Relaxed surfaces of CuCoO2 (R-3m)

Miller indices refer to the conventional cell with roughly a = 2.8 Å, c = 16.9 Å. A slab's termination, or an adsorbate's site, needn't be the most stable one. Unless it was free, the lattice is the bulk crystal's, which may come from another functional.

A (01-12) slab (7 Co, 7 Cu and 14 O atoms), relaxed in r2SCAN:
28
Lattice="2.8324 0 0 0 5.859 0 0 0 29.2995" pbc="T T F"
O 0 2.791 7.163
Co 1.416 1.707 7.648
Cu 0 4.522 7.693
O 0 0.464 8.064
O 1.416 2.053 9.457
Co 0 0.895 9.935
Cu 1.416 3.843 9.899
O 1.416 5.596 10.45
O 0 1.363 11.785
Co 1.416 0.2 12.295
Cu 0 3.129 12.298
O 0 4.895 12.805
O 1.416 0.67 14.139
Cu 1.416 2.436 14.65
Co 0 5.365 14.65
O 1.416 4.202 15.161
O 0 5.835 16.494
Cu 0 1.743 17.002
Co 1.416 4.672 17.005
O 0 3.509 17.515
O 1.416 5.135 18.849
Cu 1.416 1.029 19.401
Co 0 3.977 19.364
O 1.416 2.819 19.843
O 0 4.408 21.236
Cu 0 0.35 21.606
Co 1.416 3.165 21.652
O 0 2.081 22.137

A (11-20) slab (8 Co, 8 Cu and 16 O atoms), relaxed in r2SCAN:
32
Lattice="4.9058 0 0 1.6353 5.6262 0 0 0 24.0533" pbc="T T F"
O 4.821 1.807 7.112
O 1.721 3.819 7.112
Co 3.271 2.813 7.191
Cu 0 0 7.263
Co 0.818 2.813 8.44
Cu 2.453 0 8.481
O 2.429 1.843 8.491
O 4.112 3.783 8.491
Cu 0 0 9.904
O 4.904 1.842 9.907
Co 3.271 2.813 9.915
O 1.637 3.785 9.907
Cu 2.453 0 11.311
O 2.452 1.84 11.317
Co 0.818 2.813 11.31
O 4.089 3.786 11.317
Cu 0 0 12.742
O 4.905 1.84 12.736
Co 3.271 2.813 12.743
O 1.636 3.786 12.736
Cu 2.453 0 14.149
O 2.451 1.842 14.146
Co 0.818 2.813 14.138
O 4.09 3.785 14.146
Cu 0 0 15.572
O 4.882 1.843 15.562
Co 3.271 2.813 15.613
O 1.659 3.783 15.562
Cu 2.453 0 16.79
O 2.368 1.807 16.942
Co 0.818 2.813 16.863
O 4.173 3.819 16.942
